Relaxed structures: R-3m Bi2Te2Se(0001) on P63mc CdS(11-20)

6 cells of Bi2Te2Se(0001) on 2 of CdS(11-20), with [10-10] along [1-100]; the film is strained by +4.7% and −3.6% in the plane and +0.7% along its normal. The learned potential PET-MAD placed the film on the substrate, for up to three pairs of terminations. DFT then relaxed up to 6 Å on each side of the interface, with the rest of the substrate held and the rest of the film rigid, and the same atoms of each slab alone.

The interface (36 Bi, 36 Cd, 36 S, 18 Se and 36 Te atoms), relaxed in r2SCAN+rVV10:
162
Lattice="0 7.1867 0 -13.5215 0 0 0 0 61.44" pbc="T T F"
S -12.779 2.268 6.884
S -6.018 2.268 6.884
S -9.399 4.918 6.888
S -2.638 4.918 6.888
Cd -10.474 2.802 7.503
Cd -3.713 2.802 7.503
Cd -7.093 4.382 7.502
Cd -0.332 4.382 7.502
Cd -6.769 1.165 9.005
Cd -0.008 1.165 9.005
Cd -10.15 6.02 9.009
Cd -3.39 6.02 9.009
S -9.335 1.238 9.106
S -2.574 1.238 9.106
S -12.716 5.948 9.105
S -5.955 5.948 9.105
S -12.713 2.373 11.127
S -5.952 2.373 11.127
S -9.332 4.813 11.128
S -2.571 4.813 11.128
Cd -10.165 2.417 11.198
Cd -3.404 2.417 11.198
Cd -6.784 4.767 11.199
Cd -0.023 4.767 11.199
Cd -13.519 1.198 13.224
S -9.299 1.198 13.224
Cd -6.758 1.198 13.224
S -2.538 1.198 13.224
S -12.679 5.989 13.224
Cd -10.138 5.989 13.224
S -5.918 5.989 13.224
Cd -3.378 5.989 13.224
S -12.679 2.396 15.299
Cd -10.138 2.396 15.299
S -5.918 2.396 15.299
Cd -3.378 2.396 15.299
Cd -13.519 4.791 15.299
S -9.299 4.791 15.299
Cd -6.758 4.791 15.299
S -2.538 4.791 15.299
Cd -13.519 1.198 17.373
S -9.299 1.198 17.373
Cd -6.758 1.198 17.373
S -2.538 1.198 17.373
S -12.679 5.989 17.373
Cd -10.138 5.989 17.373
S -5.918 5.989 17.373
Cd -3.378 5.989 17.373
Cd -10.151 2.404 19.422
Cd -3.393 2.433 19.399
Cd -13.517 4.787 19.427
Cd -6.787 4.756 19.404
S -12.694 2.386 19.454
S -5.936 2.363 19.454
S -9.328 4.807 19.463
S -2.543 4.822 19.451
Cd -6.769 1.113 21.526
S -9.327 1.238 21.527
S -2.55 1.259 21.482
S -5.972 5.892 21.518
S -12.674 5.977 21.512
Cd -3.429 6.071 21.5
Cd 0.001 1.182 21.557
Cd -10.108 6.008 21.59
Cd -3.637 2.805 23.143
Cd -10.445 2.774 23.188
Cd -7.004 4.332 23.234
Cd -0.319 4.476 23.155
S -5.943 2.148 23.643
S -2.665 5.01 23.629
S -12.805 2.31 23.678
S -9.341 4.908 23.71
Te -13.358 0.01 26.647
Te -4.321 0.044 26.641
Te -8.845 0.086 26.641
Te -11.12 3.622 26.718
Te -2.042 3.566 26.72
Te -6.596 3.696 26.714
Bi -13.341 2.477 28.446
Bi -8.849 2.523 28.434
Bi -4.328 2.496 28.431
Bi -11.087 6.125 28.394
Bi -6.589 6.149 28.413
Bi -2.085 6.095 28.386
Se -13.338 4.979 30.24
Se -8.834 5.01 30.247
Se -4.349 4.991 30.241
Se -11.061 1.384 30.269
Se -6.586 1.42 30.269
Se -2.11 1.372 30.255
Bi -13.346 0.292 32.094
Bi -8.839 0.292 32.094
Bi -4.332 0.292 32.094
Bi -11.093 3.885 32.094
Bi -6.586 3.885 32.094
Bi -2.078 3.885 32.094
Te -13.347 2.753 33.84
Te -8.84 2.753 33.84
Te -4.332 2.753 33.84
Te -11.093 6.346 33.84
Te -6.586 6.346 33.84
Te -2.079 6.346 33.84
Te -11.093 1.37 37.05
Te -6.586 1.37 37.05
Te -2.078 1.37 37.05
Te -13.346 4.963 37.05
Te -8.839 4.963 37.05
Te -4.332 4.963 37.05
Bi -13.346 0.239 38.797
Bi -8.838 0.239 38.797
Bi -4.331 0.239 38.797
Bi -11.092 3.832 38.797
Bi -6.585 3.832 38.797
Bi -2.078 3.832 38.797
Se -13.347 2.659 40.64
Se -8.84 2.659 40.64
Se -4.333 2.659 40.64
Se -11.094 6.253 40.64
Se -6.587 6.253 40.64
Se -2.079 6.253 40.64
Bi -11.093 1.489 42.482
Bi -6.586 1.489 42.482
Bi -2.078 1.489 42.482
Bi -13.346 5.083 42.482
Bi -8.839 5.083 42.482
Bi -4.332 5.083 42.482
Te -13.347 0.357 44.228
Te -8.84 0.357 44.228
Te -4.332 0.357 44.228
Te -11.093 3.95 44.228
Te -6.586 3.95 44.228
Te -2.079 3.95 44.228
Te -13.346 2.567 47.437
Te -8.839 2.567 47.437
Te -4.332 2.567 47.437
Te -11.093 6.161 47.437
Te -6.586 6.161 47.437
Te -2.078 6.161 47.437
Bi -11.092 1.437 49.185
Bi -6.585 1.437 49.185
Bi -2.078 1.437 49.185
Bi -13.346 5.03 49.185
Bi -8.838 5.03 49.185
Bi -4.331 5.03 49.185
Se -13.341 0.329 51.01
Se -8.834 0.329 51.01
Se -4.327 0.329 51.01
Se -11.088 3.923 51.01
Se -6.581 3.923 51.01
Se -2.074 3.923 51.01
Bi -13.341 2.807 52.852
Bi -8.834 2.807 52.852
Bi -4.327 2.807 52.852
Bi -11.088 6.4 52.852
Bi -6.58 6.4 52.852
Bi -2.073 6.4 52.852
Te -11.085 1.689 54.593
Te -6.578 1.689 54.593
Te -2.071 1.689 54.593
Te -13.339 5.283 54.593
Te -8.832 5.283 54.593
Te -4.324 5.283 54.593

The strained slab of R-3m Bi2Te2Se(0001) alone (36 Bi, 18 Se and 36 Te atoms), relaxed in r2SCAN+rVV10:
90
Lattice="0 7.1867 0 -13.5215 0 0 0 0 40.96" pbc="T T F"
Te -13.35 0.037 6.525
Te -8.844 0.037 6.524
Te -4.335 0.038 6.525
Te -11.096 3.629 6.526
Te -6.588 3.63 6.525
Te -2.081 3.632 6.524
Bi -13.349 2.514 8.266
Bi -8.843 2.513 8.266
Bi -4.334 2.515 8.266
Bi -11.096 6.106 8.266
Bi -6.589 6.107 8.265
Bi -2.082 6.108 8.266
Se -11.093 1.391 10.112
Se -6.585 1.392 10.11
Se -2.077 1.393 10.111
Se -13.347 4.985 10.111
Se -8.839 4.985 10.11
Se -4.333 4.986 10.111
Bi -13.349 0.289 11.937
Bi -8.842 0.289 11.937
Bi -4.335 0.289 11.937
Bi -11.095 3.883 11.937
Bi -6.588 3.883 11.937
Bi -2.081 3.883 11.937
Te -13.349 2.75 13.684
Te -8.842 2.75 13.684
Te -4.335 2.75 13.684
Te -11.096 6.344 13.684
Te -6.589 6.344 13.684
Te -2.082 6.344 13.684
Te -11.095 1.367 16.893
Te -6.588 1.367 16.893
Te -2.081 1.367 16.893
Te -13.349 4.961 16.893
Te -8.842 4.961 16.893
Te -4.335 4.961 16.893
Bi -13.348 0.237 18.64
Bi -8.841 0.237 18.64
Bi -4.334 0.237 18.64
Bi -11.095 3.83 18.64
Bi -6.587 3.83 18.64
Bi -2.08 3.83 18.64
Se -13.35 2.657 20.483
Se -8.843 2.657 20.483
Se -4.335 2.657 20.483
Se -11.096 6.251 20.483
Se -6.589 6.251 20.483
Se -2.082 6.251 20.483
Bi -11.095 1.487 22.325
Bi -6.588 1.487 22.325
Bi -2.081 1.487 22.325
Bi -13.349 5.08 22.325
Bi -8.842 5.08 22.325
Bi -4.335 5.08 22.325
Te -13.349 0.355 24.071
Te -8.842 0.355 24.071
Te -4.335 0.355 24.071
Te -11.096 3.948 24.071
Te -6.589 3.948 24.071
Te -2.082 3.948 24.071
Te -13.349 2.565 27.28
Te -8.842 2.565 27.28
Te -4.335 2.565 27.28
Te -11.095 6.159 27.28
Te -6.588 6.159 27.28
Te -2.081 6.159 27.28
Bi -11.095 1.434 29.028
Bi -6.587 1.434 29.028
Bi -2.08 1.434 29.028
Bi -13.348 5.028 29.028
Bi -8.841 5.028 29.028
Bi -4.334 5.028 29.028
Se -13.344 0.327 30.853
Se -8.837 0.327 30.853
Se -4.33 0.327 30.853
Se -11.091 3.92 30.853
Se -6.583 3.92 30.853
Se -2.076 3.92 30.853
Bi -13.344 2.804 32.694
Bi -8.837 2.804 32.694
Bi -4.33 2.804 32.694
Bi -11.09 6.398 32.694
Bi -6.583 6.398 32.694
Bi -2.076 6.398 32.694
Te -11.088 1.687 34.436
Te -6.581 1.687 34.436
Te -2.074 1.687 34.436
Te -13.341 5.28 34.436
Te -8.834 5.28 34.436
Te -4.327 5.28 34.436
